Relaxed structures: amorphous Ga25Ge15Se60

A learned potential made each cell by melting and quenching, and DFT then relaxed it at 0 K.

A cell of the glass, with its volume free (Ga24Ge15Se59), relaxed in r2SCAN+rVV10:
98
Lattice="13.8491 0 0 0 13.8491 0 0 0 13.8491" pbc="T T T"
Ga 9.495 0.718 0
Ga 3.419 2.431 0.117
Se 2.878 6.998 0.11
Se 10.137 5.254 0.243
Se 6.065 5.87 0.308
Ga 8.24 6.837 0.265
Ge 1.648 11.832 0.449
Se 8.599 12.365 0.381
Ge 0.87 7.865 0.903
Se 5.053 0.995 1.094
Ge 0.483 4.513 1.442
Ga 0.468 1.025 1.545
Se 13.34 12.663 1.681
Ge 3.504 13.197 1.703
Se 2.904 4.087 1.868
Se 1.459 9.926 2.142
Se 5.116 11.517 2.215
Se 10.324 1.031 2.442
Se 13.09 2.819 2.477
Se 7.369 3.676 2.458
Se 8.589 7.584 2.61
Ge 9.117 12.754 2.618
Se 0.162 6.491 2.714
Ge 3.722 9.813 3.12
Se 4.586 7.651 3.274
Se 10.492 11.008 3.306
Se 2.039 0.349 3.452
Ge 8.339 1.882 3.62
Ga 8.561 5.381 3.661
Ga 2.749 2.661 3.921
Se 7.26 13.609 3.859
Se 10.908 4.968 3.976
Ga 6.769 8.109 4.204
Se 4.847 2.841 5.128
Se 3.404 11.059 5.073
Se 1.382 4.258 5.233
Se 0.127 9.499 5.311
Ga 9.394 10.337 5.297
Se 7.049 10.125 5.379
Se 10.636 8.194 5.53
Se 7.265 6.099 5.684
Ge 10.662 3.626 5.832
Se 8.721 2.306 5.909
Ge 3.733 5.202 5.877
Se 12.429 2.095 6.149
Ge 2.09 9.788 6.549
Se 5.168 13.13 6.743
Ga 9.146 6.976 6.949
Ga 12.602 8.472 6.947
Ga 4.272 1.505 7.07
Se 3.663 8.038 7.052
Se 9.799 11.975 7.064
Ge 12.487 11.965 7.239
Se 13.678 6.446 7.382
Se 1.973 1.146 7.467
Ga 1.212 3.368 7.54
Ge 7.359 0.248 7.789
Se 10.078 4.88 7.879
Se 3.253 4.626 8.414
Se 1.757 11.169 8.399
Ga 11.95 1.719 8.471
Ga 3.926 12.183 8.562
Se 5.956 2.223 8.758
Se 8.385 8.42 8.763
Ga 9.928 10.349 8.84
Ga 12.23 5.453 8.929
Se 12.311 9.946 8.868
Ge 3.058 6.943 9.089
Se 12.802 13.437 9.315
Se 9.725 1.654 9.38
Se 13.464 3.43 9.475
Se 5.571 10.712 9.628
Ga 7.224 12.624 9.819
Se 1.34 7.846 10.378
Se 3.097 13.582 10.454
Ga 10.69 13.648 10.539
Se 7.904 4.987 10.607
Se 4.937 7.225 10.645
Ga 4.963 1.308 10.75
Se 11.463 6.898 10.719
Ga 9.004 7.163 10.83
Se 9.342 11.612 10.833
Ga 4.602 11.937 11.522
Se 4.129 3.393 11.811
Ge 9.819 3.737 11.913
Ga 5.857 5.199 11.936
Ga 3.102 8.298 11.971
Se 6.366 13.573 11.973
Se 0.529 11.599 12.27
Se 8.588 8.627 12.611
Se 11.625 0.546 12.664
Se 8.097 2.358 12.943
Se 13.822 4.654 12.994
Ga 12.066 6.31 13.092
Se 3.819 10.352 13.078
Se 1.504 1.233 13.282
Ge 12.135 11.927 13.401
Se 12.79 8.548 13.609

A cell of the glass, with its volume free (Ga26Ge15Se61), relaxed in r2SCAN+rVV10:
102
Lattice="14.0193 0 0 0 14.0193 0 0 0 14.0193" pbc="T T T"
Se 10.499 2.033 0.07
Ge 7.049 9.07 0.266
Se 6.728 0.186 0.4
Se 11.558 7.434 0.365
Ge 9.37 12.743 0.37
Ga 2.341 12.184 0.468
Se 13.417 3.753 0.718
Ga 5.924 12.033 0.839
Se 4.956 5.883 0.863
Se 0.623 13.797 1.072
Ga 1.674 4.324 1.219
Se 11.65 11.492 1.239
Ga 7.976 4.409 1.572
Ga 11.953 5.492 1.682
Se 7.968 10.867 1.664
Se 10.245 3.553 1.884
Ga 11.82 9.151 1.944
Se 1.899 6.636 1.988
Ge 6.223 7.498 1.978
Se 3.922 11.607 2.221
Ga 7.309 0.557 2.689
Se 8.238 6.512 2.667
Ge 3.6 0.059 3.032
Se 6.609 2.901 2.967
Se 9.59 13.941 3.002
Se 2.597 3.198 3.086
Se 13.854 9.333 3.271
Se 4.893 8.543 3.613
Ge 3.362 5.494 3.821
Ga 0.269 6.945 3.8
Se 10.149 9.623 3.786
Se 12.227 5.808 3.994
Ga 9.864 12.019 4.4
Se 5.712 13.964 4.428
Se 1.733 13.428 4.824
Se 13.891 2.954 4.854
Ga 12.243 9.823 5.036
Ge 6.006 11.551 5.113
Ga 7.387 3.378 5.21
Se 2.327 9.895 5.22
Se 12.191 12.29 5.193
Se 9.437 4.534 5.532
Ga 5.966 7.696 5.529
Se 1.595 6.191 5.727
Se 5.804 5.256 5.908
Ge 1.314 1.472 6.036
Se 8.233 8.123 6.158
Se 8.254 12.222 6.227
Se 10.478 1.456 6.501
Se 3.488 2.233 6.606
Ga 2.342 11.77 6.595
Ge 12.432 2.73 6.737
Ge 8.011 5.873 6.83
Ga 2.372 8.208 6.848
Se 12.121 8.277 6.761
Se 6.938 1.884 7
Se 4.691 12.309 7.229
Ga 11.794 13.604 7.204
Se 4.705 8.084 7.613
Ge 9.372 10.483 7.766
Se 13.778 1.022 7.933
Se 12.173 4.74 7.914
Se 0.434 11.69 8.166
Ga 13.37 9.429 8.341
Ga 5.168 10.314 8.491
Ga 7.648 3.061 8.947
Se 10.353 12.685 8.949
Ga 3.533 2.34 9.013
Se 1.327 8.176 9.039
Ge 5.015 5.225 9.131
Se 7.997 5.482 9.163
Se 2.316 4.445 9.332
Se 7.383 9.875 9.372
Se 2.48 0.384 9.894
Ga 11.528 3.699 9.94
Se 9.569 2.148 10.254
Se 5.54 2.943 10.281
Ge 1.171 10.451 10.387
Se 3.759 10.71 10.387
Se 12.354 9.446 10.526
Se 6.582 13.586 10.598
Ga 11.353 11.571 10.848
Ga 4.285 13.056 10.8
Se 13.398 2.652 11.027
Ga 7.35 11.45 11.234
Se 4.528 6.54 11.319
Ge 2.547 5.106 11.619
Se 10.981 5.348 11.731
Se 12.718 13.261 11.902
Se 0.727 6.436 12.231
Se 9.441 11.008 12.297
Ge 1.573 1.036 12.392
Ga 9.593 3.425 12.361
Ga 13.245 4.546 12.434
Se 8.084 7.672 12.701
Ga 6.338 6.053 12.938
Se 5.632 10.501 12.962
Se 3.614 13.671 13.081
Se 2.966 3.403 13.25
Se 7.361 3.842 13.26
Se 1.004 10.394 13.653
Ge 13.426 12.147 13.844

A cell of the glass, with its volume free (Ga24Ge15Se59), relaxed in r2SCAN+rVV10:
98
Lattice="13.7959 0 0 0 13.7959 0 0 0 13.7959" pbc="T T T"
Se 4.213 5.599 0.082
Ge 4.136 11.439 0.093
Se 0.454 8.735 0.194
Se 9.121 5.508 0.412
Ge 11.87 9.484 0.414
Ga 13.489 2.178 0.46
Se 0.414 4.471 0.477
Se 4.036 9.144 0.911
Se 12.339 12.011 0.939
Se 5.035 13.222 1.289
Ge 0.838 12.336 1.366
Se 11.387 2.223 1.723
Ge 6.798 8.529 1.699
Se 7.196 2.58 1.91
Se 1.133 0.899 1.983
Ga 10.69 4.649 2.024
Ga 7.694 4.873 2.23
Ga 4.058 5.393 2.432
Se 9.1 13.103 2.382
Se 12.206 6.47 2.503
Ga 6.774 12.434 2.698
Ga 0.294 5.001 2.871
Se 9.369 8.697 3.023
Se 3.802 3.049 3.136
Se 2.076 11.333 3.078
Se 6.126 6.459 3.19
Ga 13 1.349 3.419
Se 2.053 6.557 3.363
Ge 10.851 11.431 3.446
Se 6.151 10.255 3.616
Ga 6.046 2.265 3.934
Se 9.411 4.817 4.059
Se 13.79 3.342 4.644
Ge 10.613 7.002 4.553
Se 12.974 9.321 4.705
Ga 0.373 11.458 4.71
Se 12.44 13.215 4.74
Ga 8.716 13.704 4.749
Ge 8.164 9.69 4.848
Se 6.275 13.776 4.774
Ga 2.404 2.838 5.103
Se 10.105 1.684 5.35
Se 4.27 8.151 5.319
Se 2.84 0.637 5.759
Se 6.696 3.731 5.771
Ga 2.582 6.641 5.779
Se 9.377 11.533 5.791
Se 8.011 8.148 6.584
Se 2.773 4.458 6.847
Ge 4.117 11.202 6.822
Ga 8.759 2.853 6.927
Ge 13.57 9.31 6.999
Se 1.131 11.306 7.024
Ga 5.704 7.741 7.164
Ga 5.12 4.162 7.531
Se 1.055 7.334 7.623
Se 9.778 4.833 7.694
Ge 13.517 0.328 7.78
Se 11.405 9.027 7.916
Ga 3.633 0.662 8.03
Se 5.185 12.713 8.332
Se 8.309 0.948 8.369
Se 4.687 9.467 8.619
Se 11.778 12.599 8.6
Se 12.211 2.425 8.679
Se 5.817 6.012 8.757
Se 4.658 2.534 9.236
Ga 2.571 8.536 9.284
Ga 10.602 0.676 9.374
Se 1.79 0.072 9.525
Ga 9.477 4.953 10.022
Se 8.318 11.041 9.974
Ga 6.846 1.774 10.115
Se 1.238 10.328 10.127
Ge 11.317 8.248 10.168
Se 9.174 7.373 10.287
Se 1.393 4.02 10.77
Se 13.151 6.93 10.811
Ga 12.911 3.048 10.871
Se 7.592 3.865 11.162
Ga 1.916 1.645 11.299
Se 2.884 7.172 11.251
Se 11.716 10.171 11.641
Se 4.808 10.879 11.596
Ge 0.097 9.015 11.707
Ga 8.299 12.81 11.714
Se 10.184 0.495 11.757
Se 11.117 4.321 11.827
Ge 7.228 10.065 11.778
Se 6.325 0.3 11.876
Se 6.647 7.771 12.108
Se 13.434 1.035 12.183
Ge 4.424 8.546 12.376
Ge 9.217 2.824 12.858
Se 3.493 1.927 13.014
Ga 2.554 4.071 13.076
Se 1.998 12.148 13.125
Se 8.204 11.125 13.605

A cell of the glass, with its volume free (Ga26Ge15Se61), relaxed in r2SCAN+rVV10:
102
Lattice="14.0815 0 0 0 14.0815 0 0 0 14.0815" pbc="T T T"
Se 6.429 3.679 0.381
Ge 10.03 11.435 0.542
Ga 12.571 12.059 0.466
Se 12.415 0.311 0.647
Se 5.785 0.179 0.914
Ge 7.464 5.844 0.937
Se 1.805 5.556 1.031
Se 9.557 9.038 1.02
Ge 4.082 11.941 1.576
Se 2.404 9.612 1.69
Ge 6.942 12.138 1.761
Se 1.905 13.495 2.115
Se 9.283 13.089 2.246
Se 12.776 10.797 2.471
Ga 0.94 11.266 2.736
Se 0.007 2.602 2.794
Se 3.685 2.836 2.773
Ga 0.347 5.161 2.829
Se 12.694 6.738 2.762
Ge 5.419 1.119 3.037
Se 5.252 6.169 3.213
Ga 8.632 8.911 3.368
Se 6.372 9.577 3.562
Se 8.834 6.437 3.824
Se 7.066 2.529 3.968
Se 10.538 3.328 4.011
Ga 11.155 5.728 4.148
Ge 5.276 4.085 4.224
Ga 12.443 1.961 4.444
Ga 1.82 2.733 4.405
Ge 2.647 13.501 4.407
Ga 9.747 12.279 4.533
Se 5.012 13.394 4.528
Se 10.229 9.967 4.704
Se 12.026 13.612 4.858
Ga 5.795 7.777 4.979
Se 1.955 11.311 5.022
Se 1.192 4.923 5.172
Se 3.497 8.15 5.728
Se 8.124 13.418 5.834
Se 1.796 0.947 5.954
Se 13.251 9.243 6.135
Ga 8.815 6.041 6.291
Ga 3.064 5.863 6.445
Ga 10.704 3.691 6.542
Se 4.75 4.161 6.486
Se 11.286 6.108 6.593
Se 12.866 2.534 6.843
Ga 0.362 11.067 6.92
Se 5.365 10.996 7.006
Se 8.422 3.816 7.081
Se 6.956 7.314 7.105
Ga 12.119 0.209 7.166
Se 5.402 0.928 7.747
Ga 3.787 9.304 7.886
Se 10.231 10.789 7.882
Ga 8.949 12.745 7.961
Ge 0.056 8.125 8.161
Se 13.627 12.841 8.405
Se 10.172 0.729 8.518
Se 2.226 6.155 8.625
Ge 5.326 12.767 8.552
Se 1.684 10.092 8.73
Ge 7.127 9.351 8.855
Se 2.501 2.876 9.25
Ge 4.523 5.844 9.461
Ga 11.832 11.406 9.497
Ge 3.975 1.16 9.677
Se 4.945 8.47 9.849
Se 3.336 12.936 9.811
Se 10.885 4.492 9.897
Se 7.347 12.703 9.903
Ge 7.441 1.293 10.071
Se 12.484 9.098 10.069
Se 7.287 4.729 10.519
Ga 10.956 0.558 10.866
Se 13.193 1.488 10.872
Se 8.756 8.707 11.044
Ga 12.589 3.827 11.328
Se 0.417 5.304 11.262
Ga 2.167 3.617 11.549
Se 11.063 12.364 11.509
Se 5.4 1.453 11.634
Ga 9.351 3.9 11.606
Se 3.874 5.327 11.944
Ga 7.89 6.654 11.912
Se 2.012 8.479 11.994
Ge 13.76 8.982 12.083
Se 9.146 1.533 12.183
Ga 5.753 3.869 12.237
Se 0.062 11.343 12.741
Se 2.039 1.935 13.229
Se 3.891 11.842 13.195
Ga 13.762 1.673 13.303
Ga 7.877 9.288 13.281
Se 9.526 5.587 13.351
Se 6.153 7.581 13.416
Se 7.846 11.741 13.419
Ge 2.182 10.298 13.509
Ga 14.016 5.67 13.653
Se 12.671 7.722 13.682
Se 12.418 3.749 13.788

A cell of the glass, with its volume free (Ga24Ge15Se59), relaxed in r2SCAN+rVV10:
98
Lattice="13.8239 0 0 0 13.8239 0 0 0 13.8239" pbc="T T T"
Se 13.516 13.566 0.02
Se 10.391 2.64 0.077
Ga 10.322 6.708 0.425
Se 8.575 8.398 0.379
Ga 2.694 3.084 0.481
Se 2.316 8.569 0.53
Se 7.531 0.172 0.886
Se 12.565 7.079 1.047
Se 3.191 12.441 1.368
Ga 12.62 12.536 1.911
Se 9.213 5.365 2.111
Se 10.396 11.354 2.07
Ge 10.408 3.264 2.331
Se 6.175 3.768 2.3
Se 6.258 10.726 2.398
Ga 8.007 12.303 2.428
Se 13.659 10.478 2.549
Ga 7.257 1.657 2.669
Ga 7.417 8.723 2.729
Se 2.269 2.944 2.851
Se 5.675 7.089 2.931
Ga 12.983 5.894 3.021
Ga 1.976 11.281 3.046
Se 12.581 3.488 3.281
Se 1.515 6.451 3.441
Ge 4.472 2.992 3.642
Se 9.305 1.959 3.91
Se 12.23 0.115 4.032
Se 5.303 0.78 4.136
Se 3.286 9.5 4.234
Ga 9.621 6.52 4.258
Ge 10.568 12.171 4.292
Se 9.054 8.77 4.437
Se 8.398 12.591 4.882
Ge 1.036 8.474 4.993
Se 1.944 12.904 4.954
Ga 6.037 6.287 5.104
Se 11.905 6.552 5.159
Ga 2.037 5.154 5.45
Se 8.119 5.028 5.462
Se 4.405 4.452 5.659
Ga 12.332 4.227 5.804
Se 11.949 10.811 5.784
Ga 13.505 12.77 5.785
Ga 3.28 11.147 5.993
Se 0.677 3.399 6.188
Ga 5.308 0.668 6.611
Se 5.85 8.097 6.902
Se 5.327 12.022 6.934
Se 1.734 6.991 7.038
Se 3.318 1.744 7.317
Se 7.366 1.538 7.383
Se 10.94 3.387 7.516
Ga 9.306 5.046 7.616
Se 13.659 0.257 7.82
Ga 10.899 11.296 7.947
Se 2.412 10.17 8.048
Se 9.842 7.459 8.14
Ga 3.652 7.995 8.061
Se 8.623 10.585 8.249
Ge 2.225 0.025 8.498
Ga 7.379 7.346 8.68
Se 10.499 13.57 8.684
Se 7.341 4.966 9.03
Ge 3.931 11.98 9.037
Se 12.645 10.203 9.204
Se 1.799 4.3 9.55
Ge 6.916 1.631 9.704
Ge 8.795 12.336 9.821
Se 4.929 2.832 10.095
Se 4.214 7.294 10.307
Ge 12.952 13.481 10.37
Ge 9.933 7.9 10.592
Se 6.717 13.202 10.566
Se 8.964 2.216 10.746
Ge 4.572 9.931 10.705
Se 12.324 2.082 10.83
Se 1.799 0.483 10.85
Se 7.542 8.355 10.883
Ga 0.853 2.733 11.019
Ga 8.512 4.503 11.144
Ge 11.329 9.969 11.123
Ga 2.389 5.852 11.211
Se 0.377 7.165 11.16
Se 2.212 10.793 11.566
Se 10.523 5.849 11.775
Se 9.782 11.614 11.879
Ga 5.12 3.473 12.396
Ge 0.854 8.951 12.517
Se 5.546 10.388 12.908
Se 7.168 4.737 13.071
Ge 6.492 7.273 13.115
Se 12.594 9.979 13.115
Ga 12.556 1.839 13.313
Se 0.501 3.542 13.335
Se 3.576 5.238 13.255
Se 4.346 1.583 13.607
Ge 3.37 10.634 13.742

A cell of the glass, with its volume free (Ga26Ge15Se61), relaxed in r2SCAN+rVV10:
102
Lattice="14.1592 0 0 0 14.1592 0 0 0 14.1592" pbc="T T T"
Ge 8.62 3.903 0.06
Se 11.1 3.717 0.169
Se 12.071 10.137 0.323
Se 5.612 10.974 0.345
Se 8.838 8.474 0.365
Ge 9.702 10.641 0.603
Se 4.439 3.402 0.712
Ga 3.447 5.555 0.748
Ga 6.545 8.785 0.823
Se 12.355 0.173 1.047
Se 2.183 9.641 1.275
Se 7.846 4.937 1.989
Ga 12.1 12.075 1.953
Se 1.553 0.267 2.318
Ge 11.359 6.566 2.38
Se 13.972 4.066 2.594
Se 9.878 11.652 2.718
Se 13.548 7.808 3.043
Se 5.915 8.034 2.978
Ga 3.498 8.574 2.971
Se 9.971 1.477 3.092
Se 3.143 6.135 3.179
Ga 8.405 3.189 3.563
Se 13.713 11.377 3.567
Ga 1.012 2.199 3.684
Ga 0.804 5.998 3.714
Se 11.83 4.326 3.851
Se 10.114 7.987 3.946
Se 6.592 1.663 4.068
Ge 0.48 13.433 4.107
Ge 8.553 0.102 4.501
Se 2.995 2.851 4.744
Se 13.227 1.089 4.949
Se 3.55 9.825 5.015
Se 7.546 10.822 5.109
Ge 12.111 8.132 5.226
Ge 5.85 9.22 5.178
Se 9.263 4.761 5.263
Se 0.639 5.517 6.13
Ge 12.249 5.45 6.107
Se 6.158 7.035 6.096
Se 1.763 13.147 6.129
Ga 3.201 1.088 6.317
Se 11.38 10.693 6.412
Ga 6.458 1.841 6.529
Se 5.544 3.983 6.88
Ga 9.001 10.484 7.017
Ga 0.115 0.625 7.098
Ge 9.747 3.369 7.126
Ge 0.669 7.899 7.089
Se 5.116 14.132 7.065
Se 8.783 1.236 7.205
Se 12.047 3.361 7.544
Se 1.571 2.393 7.888
Se 8.872 8.284 8.191
Se 5.195 9.908 8.173
Ge 6.383 7.854 8.282
Se 12.546 7.636 8.445
Ga 12.339 10.069 8.5
Se 8.589 12.24 8.548
Se 0.614 10.741 8.672
Se 12.83 13.88 8.736
Se 8.837 4.821 8.88
Ga 6.377 4.248 9.062
Se 2.148 7.259 9.085
Ga 6.777 11.101 9.487
Se 2.652 13.762 9.67
Ga 0.425 12.854 9.918
Se 5.763 6.408 10.009
Ge 1.248 1.728 10.256
Se 6.048 2.227 10.294
Ge 1.604 9.188 10.251
Se 11.089 10.964 10.411
Ga 9.581 8.94 10.512
Se 13.455 4.736 10.822
Ga 12.72 7.092 10.78
Ge 8.18 1.342 10.958
Ge 9.193 3.66 10.97
Se 6.035 12.899 11.001
Se 2.987 3.347 11.172
Se 7.348 9.444 11.286
Se 3.46 10.264 11.435
Ga 3.69 12.853 11.637
Se 11.63 1.135 11.708
Ga 11.465 3.679 11.835
Se 10.632 7.254 11.814
Se 0.048 8.662 12.007
Ga 12.7 10.623 12.187
Se 0.227 12.442 12.319
Ga 1.106 4.317 12.413
Se 7.872 5.13 12.394
Ga 7.073 11.444 12.639
Ga 13.519 0.484 13.051
Se 9.216 12.311 13.166
Ga 3.184 2.115 13.319
Se 5.007 7.282 13.72
Ga 3.754 9.365 13.749
Se 3.648 13.956 13.696
Se 8.17 1.537 13.771
Se 0.692 2.335 13.843
Se 1.424 6.141 13.835
Ga 10.559 1.293 13.96
